Relaxed surfaces of Zr3B4Si (P-6m2)

Miller indices refer to the conventional cell with roughly a = 3.2 Å, c = 11.1 Å. A slab's termination, or an adsorbate's site, needn't be the most stable one. Unless it was free, the lattice is the bulk crystal's, which may come from another functional.

A (0001) slab with Zr beyond the crystal's formula (B4SiZr4), relaxed in r2SCAN:
9
Lattice="3.1755 0 0 -1.5877 2.75 0 0 0 26.3734" pbc="T T F"
Zr 0 0 7.586
B 1.588 0.917 9.292
B 0 1.833 9.279
Zr 0 0 11.003
Si 0 1.833 13.187
Zr 0 0 15.371
B 1.588 0.917 17.081
B 0 1.833 17.095
Zr 0 0 18.787

A (0001) slab with B4Zr3 beyond the crystal's formula (B8SiZr6), relaxed in r2SCAN:
15
Lattice="3.1755 0 0 -1.5877 2.75 0 0 0 33.3871" pbc="T T F"
Zr 0 0 7.541
B 1.588 0.917 9.234
B 0 1.833 9.234
Zr 0 0 11.009
B 1.588 0.917 12.803
B 0 1.833 12.792
Zr 0 0 14.519
Si 0 1.833 16.694
Zr 0 0 18.868
B 1.588 0.917 20.584
B 0 1.833 20.595
Zr 0 0 22.378
B 1.588 0.917 24.153
B 0 1.833 24.154
Zr 0 0 25.846
